Relaxed structures from a DFT study of the intrinsic stacking fault on (111) in a random fcc Ag0.917Sn0.083 alloy

They can include metastable forms and reference structures, such as a clean host or a free molecule. Learned potentials proposed many of the starting structures, and made any amorphous part.

The alloy (Ag66Sn6), relaxed in r2SCAN:
72
Lattice="8.7954 -5.078 0 0 10.1561 0 1.4659 0.8463 14.3858" pbc="T T T"
Ag 5.861 -1.687 1.191
Ag 8.773 -1.694 1.189
Ag 1.45 0.829 1.2
Ag 4.413 0.841 1.228
Ag 7.356 0.857 1.221
Sn 2.929 3.386 1.189
Ag 5.917 3.381 1.194
Ag 8.809 3.383 1.213
Ag 4.395 5.94 1.156
Ag 7.351 5.912 1.179
Ag 1.448 5.958 1.179
Ag 2.918 8.476 1.189
Ag 2.9 6.85 3.532
Ag 8.825 -3.393 3.605
Ag 4.393 -0.809 3.599
Ag 7.345 -0.812 3.588
Ag 2.938 1.668 3.608
Ag 5.884 1.687 3.608
Ag 8.789 1.705 3.577
Ag 1.429 4.235 3.568
Ag 4.434 4.201 3.573
Ag 7.357 4.203 3.603
Sn 5.892 6.784 3.559
Ag 1.461 9.332 3.594
Sn 2.907 5.173 5.885
Ag 7.335 -2.526 6.009
Ag 2.927 0.004 5.979
Ag 5.866 0.015 5.999
Ag 8.75 0.014 5.973
Ag 1.427 2.517 5.966
Ag 4.43 2.515 5.966
Ag 7.331 2.541 5.99
Ag 5.899 5.067 6.004
Ag 8.797 5.08 6
Ag 1.43 7.673 5.984
Ag 4.407 7.68 6.021
Ag 5.871 -1.699 8.386
Ag 8.76 -1.696 8.387
Ag 1.432 0.809 8.367
Ag 4.428 0.808 8.363
Ag 7.322 0.844 8.375
Sn 2.924 3.39 8.379
Ag 5.896 3.378 8.391
Ag 8.776 3.388 8.376
Ag 7.328 5.925 8.377
Ag 1.418 5.966 8.394
Ag 4.429 5.959 8.395
Ag 2.922 8.466 8.382
Ag 8.799 1.7 10.747
Ag 8.765 -3.413 10.786
Ag 4.428 -0.913 10.764
Ag 7.34 -0.88 10.755
Ag 5.884 1.672 10.767
Ag 7.323 4.23 10.771
Ag 1.446 4.257 10.799
Ag 4.421 4.259 10.795
Ag 2.934 6.775 10.782
Ag 5.874 6.753 10.772
Ag 1.43 9.26 10.77
Sn 2.928 1.585 10.897
Ag 4.392 5.945 13.146
Ag 5.857 -1.73 13.169
Ag 8.796 -1.731 13.188
Ag 1.428 0.816 13.245
Ag 4.403 0.824 13.237
Sn 7.343 0.834 13.186
Ag 2.906 3.402 13.175
Ag 5.866 3.404 13.158
Ag 8.814 3.394 13.187
Ag 1.491 5.938 13.163
Ag 7.324 5.912 13.172
Ag 2.932 8.461 13.183

The alloy (Ag66Sn6), relaxed in r2SCAN:
72
Lattice="8.7953 -5.078 0 0 10.156 0 -1.4659 0.8463 14.3855" pbc="T T T"
Ag 5.823 -3.362 1.188
Ag 4.388 -0.85 1.206
Ag 1.497 -0.849 1.218
Ag 7.339 -0.846 1.19
Ag 5.879 1.636 1.204
Ag 0.031 1.703 1.188
Ag 1.476 4.237 1.206
Sn 7.348 4.212 1.197
Ag 0.019 6.734 1.207
Ag 2.92 6.789 1.211
Ag 2.917 1.678 1.253
Ag 4.361 4.279 1.254
Ag 4.436 2.516 3.545
Sn 7.327 -2.5 3.621
Ag 0.032 -0.014 3.636
Ag 2.941 -0.011 3.61
Ag 5.848 0.033 3.607
Ag 1.483 2.537 3.583
Ag 7.336 2.535 3.627
Ag 0.015 5.126 3.6
Ag 2.923 5.118 3.587
Ag 5.849 5.084 3.634
Ag 1.471 7.626 3.614
Ag 4.364 7.63 3.619
Sn 3.008 3.358 5.925
Ag 5.844 -1.678 6.032
Ag 1.459 0.801 6.007
Ag 4.421 0.808 5.997
Ag 7.332 0.857 5.986
Ag -0.017 3.391 6.017
Ag 5.915 3.387 5.995
Ag 7.333 5.912 6.041
Ag 1.457 5.975 5.991
Ag 4.408 5.964 6.008
Ag 0.003 8.466 6.006
Ag 2.924 8.467 6.009
Ag 5.894 1.669 8.341
Ag 5.862 -3.38 8.408
Ag 4.385 -0.861 8.387
Ag 7.273 -0.85 8.403
Ag 2.91 1.639 8.382
Ag -0.026 1.659 8.419
Ag 7.335 4.237 8.394
Ag 4.435 4.272 8.379
Ag -0.024 6.818 8.394
Ag 2.943 6.811 8.414
Ag 1.453 9.301 8.404
Sn 1.378 4.276 8.462
Sn 4.486 2.481 10.739
Ag 7.315 -2.555 10.802
Ag 4.402 -2.532 10.79
Ag 5.889 -0.055 10.788
Ag 2.919 -0.04 10.781
Ag 1.426 2.491 10.816
Ag 7.393 2.531 10.794
Ag 2.955 5.125 10.808
Ag 5.885 5.101 10.787
Ag 1.474 7.632 10.801
Ag -0.003 10.139 10.79
Ag -0.03 5.091 10.853
Ag 2.924 -1.68 13.187
Ag 5.858 -1.692 13.186
Ag 1.429 0.807 13.2
Ag 4.415 0.789 13.199
Ag 7.337 0.83 13.218
Ag -0.059 3.375 13.195
Ag 5.902 3.355 13.175
Ag 7.329 5.921 13.161
Ag 1.444 5.976 13.195
Ag 4.39 5.973 13.179
Ag 0.008 8.462 13.192
Sn 2.845 3.406 13.256

The alloy (Ag66Sn6), relaxed in r2SCAN:
72
Lattice="8.7953 -5.078 0 0 10.156 0 0 -1.6927 14.395" pbc="T T T"
Sn 0.008 8.41 1.106
Ag 7.312 -4.201 1.183
Ag 2.966 -1.715 1.184
Ag 5.853 -1.709 1.18
Ag 8.776 -1.682 1.194
Ag 4.388 0.82 1.226
Ag 7.313 0.808 1.194
Ag 1.472 0.872 1.195
Ag 5.851 3.381 1.223
Ag 1.492 5.892 1.202
Ag 4.402 5.922 1.204
Ag 2.89 3.404 1.261
Ag 5.906 -0.019 3.538
Ag 4.393 -2.536 3.595
Ag 7.303 -2.507 3.597
Ag 2.944 0.004 3.576
Ag 7.324 2.514 3.604
Ag 1.483 2.578 3.605
Ag 4.407 2.565 3.573
Ag 0.019 5.067 3.605
Ag 2.942 5.095 3.619
Ag 5.829 5.1 3.616
Ag 1.484 7.586 3.616
Sn 8.788 -5.025 3.693
Sn 4.471 0.827 5.936
Ag 2.918 -1.734 5.995
Ag 5.879 -1.724 5.995
Ag 1.46 0.856 6.048
Ag 7.388 0.852 5.981
Ag 0.003 3.39 5.989
Ag 2.931 3.433 5.98
Ag 5.883 3.428 5.997
Ag 1.47 5.927 6.001
Ag 4.39 5.932 6.015
Ag 0.002 8.45 6.037
Ag 7.292 -4.21 6.058
Ag 7.368 -0.863 8.337
Ag 5.844 -3.392 8.402
Ag 8.731 -3.387 8.416
Ag 1.436 -0.871 8.42
Ag 4.372 -0.892 8.379
Ag 5.901 1.738 8.371
Ag 7.329 4.241 8.41
Ag 1.449 4.282 8.387
Ag 4.411 4.272 8.409
Ag 0.01 6.779 8.38
Ag 2.919 6.769 8.4
Sn 2.846 1.746 8.479
Sn 5.95 -0.053 10.716
Ag 8.785 -5.086 10.814
Ag 4.384 -2.579 10.786
Ag 7.347 -2.59 10.807
Ag 2.894 -0.046 10.823
Ag 4.423 2.585 10.815
Ag 7.359 2.564 10.774
Ag 0.065 5.079 10.778
Ag 2.951 5.085 10.792
Ag 5.876 5.079 10.795
Ag 1.466 7.608 10.784
Ag 1.427 2.555 10.857
Ag 7.335 0.836 13.146
Ag 1.503 5.903 13.136
Ag 7.325 -4.234 13.194
Ag 2.912 -1.735 13.198
Ag 5.864 -1.74 13.214
Ag 8.792 -1.697 13.206
Ag 1.408 0.841 13.213
Ag 2.917 3.417 13.199
Ag 5.877 3.426 13.199
Ag 8.793 3.398 13.157
Ag 4.406 5.917 13.179
Sn 4.324 0.866 13.258

The alloy (Ag66Sn6), relaxed in r2SCAN:
72
Lattice="8.7953 -5.078 0 0 10.156 0 1.4659 0.8463 14.3849" pbc="T T T"
Ag 5.85 -1.699 1.187
Ag 8.788 -1.691 1.18
Ag 1.48 0.846 1.179
Ag 4.392 0.809 1.222
Ag 7.314 0.8 1.197
Ag 5.838 3.394 1.231
Sn 8.799 3.356 1.173
Ag 1.48 5.894 1.197
Ag 4.392 5.932 1.203
Ag 7.292 5.95 1.165
Ag 2.959 8.448 1.194
Ag 2.9 3.409 1.262
Sn 8.819 -3.347 3.618
Ag 4.403 -0.864 3.591
Ag 7.314 -0.825 3.595
Ag 5.853 1.649 3.561
Ag 2.969 1.681 3.598
Ag 8.793 1.686 3.613
Ag 4.38 4.242 3.593
Ag 7.329 4.245 3.565
Ag 1.475 4.278 3.615
Ag 2.937 6.768 3.604
Ag 5.835 6.777 3.586
Ag 1.519 9.298 3.62
Sn 5.912 3.342 5.937
Ag 5.855 -1.693 6.005
Ag 8.796 -1.668 6.034
Ag 1.494 0.845 6.031
Ag 4.388 0.8 5.989
Ag 7.347 0.803 5.995
Ag 2.897 3.388 5.984
Ag 8.848 3.392 5.993
Ag 1.47 5.941 5.986
Ag 4.385 5.963 5.985
Ag 7.347 5.951 6.004
Ag 2.942 8.467 5.999
Ag 8.829 1.676 8.339
Ag 8.796 -3.377 8.402
Ag 7.318 -0.86 8.394
Ag 4.39 -0.845 8.398
Ag 5.839 1.644 8.379
Ag 2.905 1.672 8.408
Ag 1.406 4.231 8.401
Ag 7.367 4.278 8.371
Ag 2.915 6.825 8.399
Ag 5.876 6.807 8.405
Ag 1.48 9.321 8.388
Sn 4.302 4.277 8.465
Sn 7.416 2.499 10.716
Ag 7.343 -2.536 10.791
Ag 2.934 -0.006 10.784
Ag 5.853 -0.038 10.776
Ag 8.815 -0.048 10.799
Ag 1.46 2.531 10.797
Ag 4.362 2.497 10.816
Ag 5.884 5.133 10.807
Ag 8.823 5.107 10.775
Ag 1.526 7.624 10.788
Ag 4.412 7.633 10.795
Ag 2.897 5.101 10.855
Ag 1.46 0.865 13.147
Ag 5.868 -1.696 13.181
Ag 8.794 -1.692 13.186
Ag 4.386 0.807 13.186
Ag 7.333 0.799 13.201
Ag 2.884 3.383 13.199
Ag 8.81 3.384 13.174
Ag 1.461 5.916 13.205
Ag 4.379 5.967 13.197
Ag 7.336 5.965 13.185
Ag 2.954 8.451 13.151
Sn 5.799 3.413 13.265

The alloy (Ag66Sn6), relaxed in r2SCAN:
72
Lattice="8.7953 -5.078 0 0 10.156 0 -1.4659 0.8463 14.3746" pbc="T T T"
Ag 7.3 -4.211 1.174
Ag 2.956 -1.706 1.19
Ag 5.85 -1.702 1.193
Ag 1.486 0.847 1.184
Ag 4.402 0.813 1.235
Ag 7.313 0.795 1.206
Ag -0.007 3.393 1.176
Ag 5.847 3.395 1.239
Ag 1.477 5.893 1.197
Ag 4.39 5.931 1.214
Sn -0.007 8.423 1.165
Ag 2.894 3.411 1.262
Ag 1.508 -0.863 3.613
Ag 4.404 -0.862 3.585
Ag 7.318 -0.822 3.589
Sn 0.009 1.725 3.618
Ag 2.961 1.682 3.582
Ag 5.882 1.675 3.582
Ag 7.315 4.233 3.61
Ag 1.474 4.284 3.608
Ag 4.4 4.253 3.587
Ag 0.008 6.765 3.608
Ag 2.946 6.773 3.602
Ag 5.839 6.775 3.594
Ag 4.404 -2.533 5.983
Ag 7.304 -2.53 6.025
Ag 2.93 -0.043 6.008
Ag 5.88 -0.034 5.971
Ag 1.453 2.535 5.999
Sn 4.426 2.53 5.988
Ag 7.373 2.541 5.972
Ag -0.016 5.105 5.973
Ag 2.944 5.128 5.977
Ag 5.876 5.111 6
Ag 1.473 7.62 5.994
Ag 0.007 10.133 6.013
Ag 5.894 1.678 8.343
Ag 5.868 -3.368 8.397
Ag 4.4 -0.869 8.387
Ag 7.284 -0.836 8.402
Ag 2.885 1.638 8.389
Ag -0.024 1.664 8.395
Ag 7.342 4.248 8.379
Sn 1.412 4.27 8.381
Ag 4.42 4.296 8.392
Ag -0.026 6.818 8.399
Ag 2.949 6.813 8.4
Ag 1.458 9.294 8.397
Sn 4.474 2.488 10.718
Ag 4.41 -2.536 10.792
Ag 7.324 -2.545 10.791
Ag 0.006 -0.004 10.783
Ag 2.918 -0.046 10.781
Ag 5.886 -0.044 10.794
Ag 1.426 2.51 10.798
Ag 7.378 2.542 10.78
Ag -0.018 5.094 10.809
Ag 2.936 5.127 10.796
Ag 5.891 5.109 10.777
Ag 1.477 7.627 10.794
Ag 7.326 -4.217 13.147
Ag 0.018 8.449 13.139
Ag 5.861 -1.694 13.176
Ag 1.458 0.813 13.181
Ag 4.406 0.794 13.197
Ag 7.334 0.832 13.186
Ag -0.048 3.385 13.182
Ag 5.873 3.372 13.163
Ag 1.443 5.96 13.186
Ag 4.4 5.968 13.179
Ag 2.934 8.459 13.182
Sn 2.864 3.413 13.269

The alloy (Ag66Sn6), relaxed in r2SCAN:
72
Lattice="8.7953 -5.078 0 0 10.156 0 0 -1.6927 14.3874" pbc="T T T"
Ag 7.293 -4.209 1.164
Ag 2.96 -1.7 1.2
Ag 5.85 -1.69 1.178
Ag 8.79 -1.689 1.178
Ag 1.478 0.846 1.183
Ag 4.397 0.817 1.217
Ag 7.327 0.8 1.183
Ag 2.898 3.413 1.247
Ag 5.843 3.404 1.221
Sn 8.791 3.359 1.15
Ag 1.483 5.899 1.201
Ag 4.392 5.944 1.203
Ag 5.897 1.665 3.537
Ag 5.836 -3.378 3.584
Ag 1.503 -0.869 3.62
Ag 4.404 -0.866 3.582
Ag 7.313 -0.821 3.584
Sn 0.004 1.719 3.634
Ag 2.952 1.674 3.564
Ag 7.318 4.232 3.601
Ag 1.468 4.278 3.602
Ag 4.399 4.261 3.568
Ag 0.006 6.767 3.607
Ag 2.946 6.768 3.607
Sn 4.47 2.499 5.914
Ag 4.394 -2.549 5.976
Ag 7.316 -2.536 6.007
Ag 0.012 -0.023 6.023
Ag 2.937 -0.048 5.999
Ag 5.886 -0.046 5.98
Ag 1.463 2.537 6.013
Ag 7.384 2.542 5.972
Ag 0.003 5.086 5.976
Ag 2.934 5.107 5.979
Ag 5.878 5.104 5.987
Ag 1.473 7.609 5.984
Ag 5.854 -1.739 8.333
Ag 7.383 0.858 8.334
Ag 7.326 -4.247 8.39
Ag 2.924 -1.693 8.378
Ag 8.742 -1.707 8.386
Ag 1.439 0.822 8.409
Ag 4.404 0.817 8.381
Ag 5.911 3.395 8.391
Ag 4.401 5.943 8.39
Ag 1.461 5.973 8.38
Ag 0.014 8.47 8.38
Sn 2.868 3.412 8.477
Sn 5.928 -0.026 10.694
Ag 8.781 -5.084 10.792
Ag 4.394 -2.558 10.781
Ag 7.334 -2.588 10.792
Ag 2.884 -0.009 10.781
Ag 1.413 2.528 10.838
Ag 4.391 2.568 10.791
Ag 7.356 2.564 10.763
Ag 0.053 5.092 10.786
Ag 2.942 5.125 10.839
Ag 5.871 5.078 10.794
Ag 1.47 7.632 10.781
Ag 8.784 3.409 13.149
Ag 7.322 -4.223 13.188
Ag 2.918 -1.719 13.185
Ag 5.862 -1.722 13.193
Ag 8.792 -1.701 13.196
Ag 1.411 0.843 13.2
Ag 7.332 0.849 13.159
Ag 2.909 3.431 13.192
Ag 5.858 3.433 13.173
Ag 1.48 5.921 13.165
Ag 4.402 5.934 13.196
Sn 4.325 0.886 13.258

The alloy (Ag66Sn6), relaxed in r2SCAN:
72
Lattice="8.7953 -5.078 0 0 10.156 0 1.4659 0.8463 14.3928" pbc="T T T"
Ag 5.851 -1.689 1.18
Ag 8.794 -1.677 1.175
Ag 4.401 0.824 1.201
Ag 7.321 0.803 1.178
Ag 1.489 0.862 1.167
Ag 2.911 3.42 1.225
Ag 5.862 3.413 1.239
Sn 8.791 3.366 1.171
Ag 1.483 5.909 1.196
Ag 4.393 5.944 1.198
Ag 7.293 5.952 1.173
Ag 2.96 8.466 1.19
Ag 5.895 1.66 3.535
Sn 8.797 -3.366 3.612
Ag 4.404 -0.86 3.574
Ag 7.314 -0.825 3.585
Ag 2.951 1.68 3.556
Ag 8.798 1.686 3.609
Ag 7.316 4.23 3.622
Ag 1.476 4.277 3.588
Ag 4.392 4.265 3.563
Ag 2.942 6.777 3.6
Ag 5.834 6.779 3.591
Ag 1.501 9.286 3.611
Sn 4.465 2.514 5.906
Ag 7.308 -2.534 6.021
Ag 2.922 -0.048 5.977
Ag 5.883 -0.048 5.97
Ag 8.791 0.003 5.97
Ag 1.452 2.54 6
Ag 7.375 2.534 5.985
Ag 2.926 5.122 5.97
Ag 5.873 5.112 5.991
Ag 8.795 5.056 6.022
Ag 1.463 7.613 5.987
Ag 4.393 7.617 5.987
Ag 4.365 0.778 8.342
Ag 7.351 0.822 8.335
Ag 5.851 -1.706 8.377
Ag 8.739 -1.701 8.384
Ag 1.434 0.811 8.388
Ag 5.896 3.419 8.374
Ag 8.798 3.386 8.379
Ag 7.322 5.928 8.389
Ag 1.442 5.965 8.368
Ag 4.408 5.959 8.392
Ag 2.914 8.452 8.376
Sn 2.848 3.425 8.464
Sn 5.893 1.62 10.714
Ag 8.793 -3.391 10.791
Ag 4.366 -0.892 10.768
Ag 7.356 -0.897 10.779
Ag 2.906 1.647 10.806
Ag 8.837 1.68 10.769
Ag 1.446 4.237 10.846
Ag 4.413 4.28 10.809
Ag 7.358 4.267 10.76
Ag 2.925 6.775 10.786
Ag 5.867 6.787 10.77
Ag 1.457 9.296 10.771
Ag 8.808 3.381 13.149
Ag 5.865 -1.7 13.189
Ag 8.799 -1.694 13.196
Ag 4.395 0.817 13.187
Ag 7.362 0.806 13.187
Ag 1.468 0.871 13.164
Ag 2.91 3.401 13.19
Ag 1.473 5.927 13.189
Ag 4.374 5.975 13.186
Ag 7.34 5.974 13.175
Ag 2.941 8.461 13.156
Sn 5.866 3.447 13.27
